Relaxed point defects in Ag2Ga3MgNaZnS8 (P2)

Each is one defect in a periodic cell, named by the atoms that it adds and removes. Nearby atoms may have rearranged, and its site needn't be the most stable one. Unless it was free, the lattice is the bulk crystal's, which may come from another functional.

Ga in place of one Ag atom (Ag7Ga13Mg4Na4S32Zn4, charge +2), loosely relaxed in r2SCAN:
64
Lattice="0.0233 0 -11.538 0.0116 -10.5994 -5.769 -11.4209 0 -5.7855" pbc="T T T"
S -7.373 -9.214 -18.819
S -9.94 -6.601 -18.584
Ga -8.554 -7.976 -17.333
Ga -2.787 -7.906 -17.257
Ga -11.394 -5.296 -17.326
S -7.129 -6.624 -16.103
S -9.799 -9.182 -15.861
S -4.066 -9.19 -15.924
S -10.138 -4.069 -15.888
S -4.467 -4.067 -15.821
S -7.083 -1.197 -15.67
Ga -2.807 -10.451 -14.486
Mg -8.507 -5.294 -14.475
Zn -11.326 -2.606 -14.51
Ga -8.549 -0.033 -14.453
Ga -8.574 -10.449 -14.382
Ag -5.691 -7.923 -14.426
Ag 0.024 -7.893 -14.432
Mg -2.862 -5.293 -14.4
Zn -5.689 -2.567 -14.431
S -10.035 -1.197 -13.277
S -4.308 -1.187 -13.192
S -1.576 -9.197 -13.002
S -6.906 -4.071 -13.045
S -1.227 -4.075 -12.985
S -7.311 -9.198 -12.943
S -4.238 -6.62 -12.767
S -9.963 -6.513 -12.81
Ga -8.583 -7.905 -11.611
Ga -11.407 -5.163 -11.556
Na -8.555 -2.539 -11.576
Ga -2.817 -7.979 -11.538
Ga -5.711 -5.288 -11.548
Na -2.884 -2.578 -11.507
Ag -5.826 -0.031 -11.502
S -7.19 -6.626 -10.301
S -1.429 -6.604 -10.289
S -9.915 -9.251 -10.247
S -4.006 -9.204 -10.047
S -4.507 -4.088 -10.043
S -10.193 -4.001 -10.013
S -1.242 -1.074 -10.022
S -7.226 -1.216 -9.751
Ag -5.7 -7.952 -8.652
Mg -8.55 -5.297 -8.667
Mg -2.843 -5.298 -8.67
Zn -5.699 -2.562 -8.662
Ag 0.008 -7.888 -8.631
S -4.185 -1.207 -7.576
S -6.889 -4.09 -7.29
S -1.197 -4.008 -7.322
S -10.175 -1.058 -7.309
S -1.485 -9.263 -7.087
S -4.2 -6.619 -7.028
Ga 0.005 -10.498 -5.763
Ga -5.684 -5.285 -5.781
Na -8.518 -2.568 -5.848
Na -2.845 -2.552 -5.773
Ag -5.575 -0.036 -5.793
Ag 0.011 -0.007 -5.749
S -1.426 -6.518 -4.52
S -1.384 -1.214 -4.049
Ga -2.863 -0.035 -2.876
Zn -0.068 -2.605 -2.818

Ga in place of one Mg atom (Ag8Ga13Mg3Na4S32Zn4, charge -1), relaxed in r2SCAN:
64
Lattice="0.0233 0 -11.538 0.0116 -10.5994 -5.769 -11.4209 0 -5.7855" pbc="T T T"
Ga -8.539 -10.56 -20.209
Ag -11.286 -7.848 -20.206
S -7.322 -9.223 -18.743
S -9.903 -6.56 -18.518
Ga -2.818 -7.997 -17.317
Ga -8.531 -7.945 -17.316
Ga -11.37 -5.301 -17.297
Ga -5.532 -5.233 -17.16
S -7.103 -6.59 -16.051
S -9.744 -9.224 -15.888
S -4.051 -9.203 -15.872
S -10.183 -4.077 -15.799
S -4.3 -4.085 -15.654
S -7.097 -1.223 -15.61
Ga -2.785 -10.52 -14.446
Ag -11.38 -7.954 -14.443
Ag -5.704 -7.969 -14.4
Mg -2.699 -5.385 -14.372
Mg -8.536 -5.321 -14.449
Zn -5.643 -2.558 -14.417
S -10.013 -1.207 -13.266
S -4.298 -1.157 -13.203
S -6.894 -4.083 -13.086
S -7.351 -9.252 -13.001
S -1.561 -9.156 -13.025
S -1.154 -4.077 -13.007
S -9.959 -6.576 -12.824
S -4.199 -6.618 -12.806
Ga -8.55 -7.963 -11.575
Ga -2.826 -8 -11.558
Ga -5.704 -5.311 -11.595
Na -8.523 -2.574 -11.598
Na -2.851 -2.581 -11.553
Ag -5.752 -0.028 -11.473
S -7.128 -6.626 -10.389
S -10.49 -3.872 -10.37
S -1.444 -6.631 -10.308
S -9.774 -9.21 -10.136
S -4.104 -9.133 -10.083
S -4.518 -4.091 -10.079
S -1.392 -1.183 -9.894
S -7.109 -1.293 -9.806
Ga -2.899 -10.509 -8.656
Mg -2.951 -5.404 -8.74
Ga -8.512 -4.814 -8.723
Zn -0.018 -2.562 -8.679
Ga -8.568 -0.005 -8.677
Ag -5.79 -7.855 -8.62
Zn -5.62 -2.569 -8.583
S -1.352 -4.106 -7.457
S -10.036 -1.27 -7.537
S -4.223 -1.136 -7.463
S -1.618 -9.208 -7.23
S -4.25 -6.617 -6.972
S -6.65 -3.887 -6.968
Ga -0.133 -5.242 -5.928
Na -8.604 -2.56 -5.767
Na -2.84 -2.615 -5.8
Ag -11.375 -0.024 -5.828
Ag -0.005 -0.001 -5.765
Ag -5.689 -0.007 -5.749
S -1.427 -6.63 -4.579
S -1.5 -1.144 -4.099
Zn -0.094 -2.557 -2.967

Ga in place of one Zn atom (Ag8Ga13Mg4Na4S32Zn3, charge +1), loosely relaxed in r2SCAN:
64
Lattice="0.0233 0 -11.538 0.0116 -10.5994 -5.769 -11.4209 0 -5.7855" pbc="T T T"
Ga -8.539 -10.547 -20.199
S -7.313 -9.191 -18.765
S -9.929 -6.577 -18.576
Ag -11.384 -10.591 -17.326
Ag -5.685 -10.592 -17.299
Ag 0.003 -10.593 -17.272
Ga -8.53 -7.96 -17.322
Ga -2.827 -7.962 -17.314
Ga -11.349 -5.255 -17.319
S -7.139 -6.59 -16.076
S -9.788 -9.173 -15.877
S -4.05 -9.184 -15.868
S -4.472 -4.061 -15.818
S -10.168 -4.041 -15.831
S -7.105 -1.193 -15.615
Ga -8.542 -10.531 -14.48
Mg -2.856 -5.309 -14.452
Ga -2.832 -10.549 -14.431
Ag -5.699 -7.93 -14.406
Ag 0.03 -7.929 -14.417
Mg -8.534 -5.292 -14.442
Zn -5.691 -2.554 -14.432
Zn -11.401 -2.547 -14.441
S -9.992 -1.2 -13.247
S -4.27 -1.201 -13.234
S -6.89 -4.076 -13.055
S -1.166 -4.018 -13.066
S -7.354 -9.215 -12.991
S -1.594 -9.208 -12.982
S -4.218 -6.585 -12.784
S -9.945 -6.544 -12.77
Ga -2.813 -7.963 -11.552
Na -8.525 -2.563 -11.593
Ga -8.567 -7.964 -11.547
Ga -5.69 -5.266 -11.545
Na -2.871 -2.57 -11.524
S -7.157 -6.592 -10.314
S -1.427 -6.549 -10.329
S -9.793 -9.204 -10.117
S -4.029 -9.205 -10.105
S -4.49 -4.074 -10.038
S -10.211 -4.014 -10.036
S -7.131 -1.217 -9.858
S -1.416 -1.222 -9.847
Ag -5.687 -7.932 -8.668
Mg -8.519 -5.307 -8.654
Mg -2.842 -5.297 -8.662
Ga -11.413 -2.554 -8.673
Zn -5.691 -2.553 -8.657
Ga -2.85 -10.532 -8.615
Ag 0.018 -7.862 -8.648
S -10.041 -1.218 -7.493
S -4.298 -1.177 -7.472
S -6.91 -4.062 -7.276
S -1.209 -4.049 -7.272
S -1.596 -9.18 -7.222
S -4.237 -6.585 -7.02
Ga -5.702 -5.267 -5.778
Ga -0.028 -5.255 -5.778
Na -8.536 -2.555 -5.785
Na -2.88 -2.567 -5.794
Ag -5.708 -0.004 -5.758
S -1.445 -6.582 -4.524
S -1.387 -1.239 -4.065

Mg in place of one Na atom (Ag16Ga24Mg9Na7S64Zn8, charge +1), relaxed in r2SCAN:
128
Lattice="11.4325 -10.5994 0.0165 -11.4325 -10.5994 -0.0165 0.0233 -10.5994 -11.538" pbc="T T T"
Ga 5.724 -26.469 -11.491
Na -2.854 -23.759 -11.526
Mg 2.882 -23.773 -11.533
Ag -5.692 -21.201 -11.544
Ag 5.767 -21.175 -11.49
Ga -2.851 -18.551 -11.521
Ga 0.024 -15.855 -11.536
Ag 0.025 -10.616 -11.527
S -1.403 -27.772 -10.306
S -7.164 -17.2 -10.295
S -1.445 -17.171 -10.298
S 4.281 -17.177 -10.287
S 1.333 -25.181 -10.145
S -9.775 -19.804 -10.102
S -4.068 -19.797 -10.092
S 1.634 -19.783 -10.119
S 7.382 -19.762 -10.085
S -4.461 -14.671 -10.057
S -4.481 -25.272 -10.034
S 1.234 -14.665 -10.033
S 4.214 -22.498 -9.945
S -1.399 -22.392 -9.856
S -7.107 -22.405 -9.844
S -1.408 -11.813 -9.837
Mg -2.834 -26.504 -8.668
Zn -5.692 -23.755 -8.651
Zn 5.718 -23.804 -8.692
Zn 0.023 -23.72 -8.666
Ga -8.554 -21.163 -8.657
Ga 8.577 -21.157 -8.656
Ga 2.828 -21.141 -8.684
Ag 0.01 -18.495 -8.654
Mg -8.553 -15.919 -8.652
Ag 0.013 -29.131 -8.646
Ga -2.844 -21.151 -8.65
Ag -5.7 -18.523 -8.641
Ag 5.739 -18.491 -8.635
Mg -2.828 -15.902 -8.637
Mg 2.875 -15.892 -8.646
Zn 0.013 -13.166 -8.647
S -4.27 -22.41 -7.456
S 1.433 -22.393 -7.463
S -4.359 -11.791 -7.532
S 1.426 -11.805 -7.461
S -1.153 -25.274 -7.324
S 4.086 -19.818 -7.25
S -6.921 -14.673 -7.29
S 4.514 -14.664 -7.252
S -7.335 -19.809 -7.205
S -1.619 -19.788 -7.222
S -1.213 -14.651 -7.244
S -1.631 -9.215 -7.214
S -9.952 -17.208 -7.013
S -4.241 -17.187 -7.013
S 1.468 -17.179 -7.008
S 7.195 -17.167 -6.986
Ga 0.027 -26.459 -5.778
Na -2.849 -23.822 -5.779
Na 2.878 -23.757 -5.772
Ag -5.687 -21.188 -5.764
Ag -0.01 -21.191 -5.763
Ga -2.843 -18.568 -5.772
Ga 2.856 -18.584 -5.79
Ga -5.694 -15.859 -5.78
Ga 0.004 -15.86 -5.76
Na 2.865 -13.16 -5.768
Na -2.844 -13.063 -5.776
Ag -5.718 -10.606 -5.77
Ag 0.021 -10.598 -5.766
Ga -2.846 -7.969 -5.772
Ga 5.714 -15.86 -5.749
Ga 2.884 -7.986 -5.737
S -7.16 -17.179 -4.535
S -1.446 -17.191 -4.528
S 4.259 -17.207 -4.53
S -1.454 -6.569 -4.543
S -4.069 -19.786 -4.32
S 1.644 -19.808 -4.337
S -10.204 -14.66 -4.296
S 1.234 -14.671 -4.257
S -4.475 -14.648 -4.3
S -4.062 -9.217 -4.331
S 1.653 -9.217 -4.273
S 6.894 -14.674 -4.206
S -1.431 -22.42 -4.087
S -7.124 -11.812 -4.081
S 4.3 -11.802 -4.063
S -1.336 -11.795 -4.011
Zn -0.001 -23.758 -2.894
Ga -2.849 -21.153 -2.891
Ga 2.861 -21.163 -2.885
Ag -5.702 -18.494 -2.89
Ag 0.009 -18.532 -2.895
Ag 5.73 -18.527 -2.884
Mg -8.567 -15.89 -2.9
Mg -2.859 -15.901 -2.908
Mg 2.861 -15.917 -2.893
Zn -5.703 -13.165 -2.896
Zn 5.719 -13.12 -2.862
Ga -2.836 -10.559 -2.87
Ag -0.003 -7.891 -2.886
Mg -2.857 -5.305 -2.88
Zn 0.026 -13.203 -2.836
Ga 2.912 -10.543 -2.842
S -10.022 -11.805 -1.718
S -4.29 -11.805 -1.704
S 7.134 -11.788 -1.669
S 1.525 -11.897 -1.579
S -6.922 -14.668 -1.513
S -1.227 -14.67 -1.488
S -7.347 -9.203 -1.462
S -1.211 -4.076 -1.509
S -1.622 -19.803 -1.446
S 4.407 -14.581 -1.384
S -1.642 -9.166 -1.437
S 4.109 -9.187 -1.408
S -4.244 -17.171 -1.248
S 1.474 -17.2 -1.249
S -4.288 -6.57 -1.237
S 1.463 -6.577 -1.241
Ga -2.842 -18.553 -0.022
Ga -5.713 -15.855 -0.007
Ga 0.015 -15.872 -0.036
Na -8.572 -13.155 -0.016
Na 8.592 -13.16 -0.007
Ag -0.025 -10.576 -0.024
Ga -8.573 -7.993 -0.013
Ga 2.861 -7.939 0.004

Zn in place of one Na atom (Ag16Ga24Mg8Na7S64Zn9, charge +1), relaxed in r2SCAN:
128
Lattice="11.4325 -10.5994 0.0165 -11.4325 -10.5994 -0.0165 0.0233 -10.5994 -11.538" pbc="T T T"
Ga 5.706 -26.461 -11.488
Ga -5.691 -26.449 -11.544
Na -2.865 -23.768 -11.532
Ag -5.695 -21.207 -11.543
Ag 5.77 -21.171 -11.478
Ga -2.86 -18.542 -11.521
Ag 0.026 -10.618 -11.529
S -1.387 -27.767 -10.306
S -7.169 -17.207 -10.295
S -1.448 -17.164 -10.302
S 4.281 -17.17 -10.285
S 1.374 -25.141 -10.193
S -9.776 -19.807 -10.101
S -4.072 -19.796 -10.094
S 1.628 -19.774 -10.129
S 7.386 -19.752 -10.087
S -4.464 -14.67 -10.063
S -4.483 -25.273 -10.03
S 4.171 -22.543 -10.016
S 1.233 -14.66 -10.036
S -1.407 -22.397 -9.866
S -7.107 -22.41 -9.841
S -1.409 -11.809 -9.835
Mg -2.83 -26.506 -8.671
Zn 5.694 -23.808 -8.722
Zn 0.034 -23.72 -8.692
Ga -8.554 -21.166 -8.657
Ga -2.843 -21.153 -8.653
Ga 2.816 -21.158 -8.719
Ga 8.57 -21.155 -8.659
Ag 0.01 -18.486 -8.654
Mg -8.556 -15.907 -8.668
Zn -5.691 -23.755 -8.644
Ag -5.707 -18.527 -8.639
Ag 5.74 -18.487 -8.63
Ag 11.444 -18.538 -8.623
Mg -2.829 -15.894 -8.636
Mg 2.875 -15.884 -8.645
Zn 0.012 -13.164 -8.646
S -4.387 -11.788 -7.558
S -4.263 -22.414 -7.451
S 1.434 -22.397 -7.476
S 1.424 -11.803 -7.459
S -1.139 -25.279 -7.342
S 4.078 -19.832 -7.275
S -6.929 -14.67 -7.296
S -7.339 -19.815 -7.199
S -1.62 -19.786 -7.225
S 4.513 -14.662 -7.243
S -1.218 -14.641 -7.235
S -1.633 -9.224 -7.208
S -9.948 -17.211 -7.014
S -4.244 -17.185 -7.016
S 1.471 -17.173 -7.007
S 7.196 -17.163 -6.982
Ga 0.031 -26.461 -5.787
Na -2.845 -23.843 -5.778
Na 2.881 -23.751 -5.78
Ag -5.688 -21.196 -5.762
Ag -0.008 -21.197 -5.771
Ag 5.713 -21.193 -5.76
Ga -2.845 -18.566 -5.774
Ga 2.86 -18.591 -5.802
Ga -5.697 -15.853 -5.787
Ga 0.006 -15.851 -5.757
Na 2.861 -13.153 -5.762
Na -2.848 -13.025 -5.777
Ag 0.026 -10.597 -5.757
Ga -2.845 -7.969 -5.773
Ga 5.71 -15.862 -5.742
Ga 2.881 -7.993 -5.728
S -7.162 -17.175 -4.538
S -1.445 -17.188 -4.531
S 4.254 -17.211 -4.532
S -1.455 -6.563 -4.549
S -4.071 -19.783 -4.321
S 1.648 -19.812 -4.346
S -10.203 -14.658 -4.306
S 1.241 -14.667 -4.252
S -4.473 -14.64 -4.31
S -4.057 -9.223 -4.335
S 1.662 -9.231 -4.253
S 6.88 -14.677 -4.19
S -1.436 -22.419 -4.094
S -7.121 -11.809 -4.086
S 4.297 -11.804 -4.054
S -1.312 -11.795 -3.986
Zn -0.003 -23.756 -2.903
Ga -2.851 -21.152 -2.892
Ga 2.861 -21.166 -2.889
Ag -5.702 -18.485 -2.889
Ag 0.013 -18.534 -2.901
Ag 5.729 -18.535 -2.892
Mg -8.567 -15.882 -2.904
Mg -2.861 -15.897 -2.913
Mg 2.864 -15.905 -2.878
Zn -5.703 -13.163 -2.9
Ga -2.829 -10.556 -2.866
Ag -0.003 -7.886 -2.897
Mg -2.861 -5.306 -2.877
Zn 0.047 -13.21 -2.806
Zn 5.706 -13.119 -2.839
Ga 2.923 -10.559 -2.808
S -10.023 -11.807 -1.723
S -4.291 -11.801 -1.708
S 7.135 -11.786 -1.664
S -6.921 -14.663 -1.513
S -1.227 -14.674 -1.484
S 1.567 -11.943 -1.51
S -7.347 -9.208 -1.464
S -1.211 -4.074 -1.514
S -1.62 -19.802 -1.447
S -1.644 -9.155 -1.436
S 4.115 -9.178 -1.398
S 1.477 -17.206 -1.25
S 4.367 -14.54 -1.337
S -4.242 -17.163 -1.244
S -4.305 -6.565 -1.241
S 1.461 -6.569 -1.246
Ga -2.833 -18.544 -0.024
Ga 0.033 -15.864 -0.04
Na -8.572 -13.151 -0.019
Zn 2.858 -13.177 0.005
Na 8.595 -13.159 -0.005
Ag -0.029 -10.573 -0.032
Ga -8.573 -8 -0.013
Ga 2.86 -7.927 0.003
Ga 0 -5.249 -0.001

Na in place of one Mg atom (Ag16Ga24Mg7Na9S64Zn8, charge -1), relaxed in r2SCAN:
128
Lattice="11.4325 -10.5994 0.0165 -11.4325 -10.5994 -0.0165 0.0233 -10.5994 -11.538" pbc="T T T"
Ga -5.688 -26.45 -11.537
Na -8.552 -23.736 -11.544
Na 8.588 -23.744 -11.509
Ag 0.032 -21.218 -11.527
Ag 5.743 -21.213 -11.506
Ag -5.704 -21.142 -11.534
Ga 2.886 -18.568 -11.53
Ga 8.595 -18.56 -11.521
Ga 0.029 -15.859 -11.534
S -7.061 -17.237 -10.405
S -1.447 -27.767 -10.331
S -1.428 -17.186 -10.302
S 4.281 -17.183 -10.289
S 1.116 -25.143 -10.187
S -9.75 -19.76 -10.13
S 1.666 -19.802 -10.089
S 7.379 -19.793 -10.08
S -4.074 -19.743 -10.089
S -4.479 -14.683 -10.066
S -4.468 -25.259 -10.039
S 1.243 -14.662 -10.034
S -1.379 -11.78 -9.852
S -7.111 -22.379 -9.846
S -1.441 -22.374 -9.845
S 4.345 -22.424 -9.808
Ag 0.048 -29.058 -8.689
Mg -2.82 -26.507 -8.654
Na 2.877 -26.426 -8.653
Zn -0.022 -23.775 -8.704
Zn -5.696 -23.744 -8.663
Ga -8.556 -21.116 -8.666
Ga -2.87 -21.127 -8.666
Ag 0.02 -18.522 -8.657
Mg -2.857 -15.908 -8.668
Mg 2.878 -15.903 -8.652
Zn 0.02 -13.145 -8.655
Ga 2.876 -21.184 -8.649
Ga 8.621 -21.127 -8.635
Ag -5.729 -18.459 -8.624
Ag 5.732 -18.522 -8.641
Zn -5.656 -13.175 -8.615
S -4.302 -22.378 -7.462
S 1.401 -22.418 -7.491
S -4.243 -11.772 -7.47
S 1.429 -11.776 -7.47
S -1.197 -25.285 -7.255
S -1.206 -14.664 -7.282
S 4.514 -14.664 -7.269
S -7.359 -19.764 -7.202
S -1.623 -19.797 -7.22
S 4.088 -19.804 -7.21
S -1.604 -9.147 -7.227
S -6.793 -14.548 -7.135
S -4.23 -17.167 -6.988
S 1.476 -17.182 -7.014
S 7.184 -17.184 -7.001
S -10.047 -17.236 -6.93
Na -2.83 -23.751 -5.797
Na 2.822 -23.778 -5.768
Ag -5.718 -21.159 -5.771
Ag 0.009 -21.211 -5.782
Ga -2.839 -18.56 -5.783
Ga 2.87 -18.566 -5.772
Ga 0.011 -15.852 -5.781
Ga 5.729 -15.859 -5.768
Na -2.851 -13.165 -5.761
Na 2.875 -13.14 -5.78
Ag -5.714 -10.621 -5.782
Ag 0.024 -10.543 -5.774
Ga -2.853 -7.964 -5.767
Ga -5.656 -15.803 -5.727
Ga 2.84 -7.932 -5.736
Ga -0.005 -5.297 -5.731
S -7.153 -17.161 -4.531
S -1.425 -17.201 -4.547
S 4.265 -17.18 -4.532
S -1.49 -6.591 -4.492
S -4.065 -19.777 -4.327
S 1.641 -19.801 -4.34
S -10.228 -14.676 -4.254
S 1.23 -14.655 -4.292
S 6.947 -14.651 -4.284
S -4.08 -9.205 -4.341
S 1.655 -9.198 -4.282
S -4.435 -14.665 -4.198
S -1.412 -22.402 -4.07
S -7.133 -11.835 -4.094
S -1.403 -11.771 -4.091
S 4.308 -11.796 -4.064
Zn 0.007 -23.757 -2.876
Ga 2.869 -21.164 -2.9
Ga -2.852 -21.143 -2.889
Ag -5.727 -18.508 -2.9
Ag 0.027 -18.506 -2.874
Ag 5.726 -18.514 -2.883
Mg -2.85 -15.968 -2.892
Mg -8.556 -15.895 -2.898
Mg 2.858 -15.894 -2.885
Mg 8.583 -15.869 -2.875
Zn 5.725 -13.156 -2.887
Zn -5.695 -13.149 -2.877
Zn -0.006 -13.148 -2.906
Ga 2.861 -10.565 -2.862
Ga -2.852 -10.545 -2.89
Ag 0.004 -7.914 -2.878
S -10.015 -11.791 -1.715
S -4.305 -11.766 -1.689
S 1.425 -11.83 -1.686
S 7.137 -11.796 -1.691
S -1.265 -14.667 -1.585
S -1.635 -19.779 -1.452
S -6.93 -14.656 -1.49
S 4.53 -14.677 -1.528
S -7.357 -9.199 -1.497
S -1.215 -4.053 -1.479
S -1.622 -9.208 -1.439
S 4.091 -9.206 -1.421
S -4.209 -6.589 -1.29
S -4.275 -17.199 -1.233
S 1.455 -17.157 -1.249
S 1.469 -6.58 -1.232
Ga -0.045 -15.802 -0.054
Ag 0.017 -21.157 0.001
Ga 2.893 -18.53 -0.027
Ga 5.737 -15.897 -0.033
Na -2.847 -13.16 -0.029
Na 2.909 -13.177 -0.005
Ga -2.848 -7.964 -0.015
